Relaxed surfaces of Ca3Al2O6 (R-3)

Miller indices refer to the conventional cell with roughly a = 10.8 Å, c = 13.3 Å. A slab's termination, or an adsorbate's site, needn't be the most stable one. Unless it was free, the lattice is the bulk crystal's, which may come from another functional.

A (01-12) slab (12 Al, 18 Ca and 36 O atoms), relaxed in r2SCAN with the first 24 atoms held:
66
Lattice="7.678 0 0 0 10.8211 0 0 0 26.9054" pbc="T T F"
O 5.745 4.198 11.304
O 6.35 7.053 11.736
O 1.49 9.074 12.048
O 1.604 1.827 12.129
O 6.042 9.676 12.059
O 5.521 1.686 12.25
O 0.381 4.981 12.958
O 3.455 5.491 13.017
Al 5.628 0.169 13.135
Ca 5.796 5.411 13.29
Ca 3.76 2.705 13.453
Ca 7.599 2.705 13.453
Ca 3.76 8.116 13.453
Ca 7.599 8.116 13.453
Ca 1.724 0 13.615
Al 1.892 5.242 13.77
O 7.139 0.429 13.948
O 4.066 10.741 13.888
O 1.999 3.725 14.656
O 5.917 3.583 14.776
O 1.478 6.556 14.847
O 6.03 7.157 14.857
O 1.171 9.179 15.169
O 1.775 1.213 15.601
O 0.255 0.134 7.482
O 3.475 0.062 7.467
Ca 5.751 10.266 7.881
Al 1.867 10.566 8.176
Ca 0.012 2.221 8.29
Ca 3.709 2.007 8.36
O 5.743 1.79 9.237
O 1.804 1.191 9.315
O 1.774 9.272 9.31
O 6.244 9.024 9.472
O 0.83 3.584 9.758
O 1.854 6.55 10.35
O 3.567 3.026 10.419
Al 1.889 2.47 10.568
Al 2.215 8.217 10.623
Ca 0.154 10.328 10.627
Al 5.297 2.622 10.783
Ca 0.016 5.436 10.776
Ca 3.746 5.541 10.824
Al 5.599 8.403 10.942
O 3.905 8.027 11.133
Al 1.881 7.837 15.967
Ca 7.556 0.036 16.125
Ca 7.423 5.113 16.066
O 3.635 8.221 16.081
Ca 4.045 0.318 16.179
Al 2.098 2.847 16.154
Al 5.387 7.92 16.251
O 3.774 2.623 16.384
Al 5.461 2.928 16.412
O 5.953 1.31 16.694
O 6.122 9.261 17.076
O 1.195 3.831 17.26
O 5.947 4.145 17.546
O 5.508 6.805 17.606
O 1.48 7.341 17.649
Ca 3.562 7.506 18.42
Ca 7.213 7.889 18.566
Al 5.546 5.359 18.696
Ca 1.52 5.017 18.963
O 3.862 5.577 19.311
O 7.08 5.858 19.492
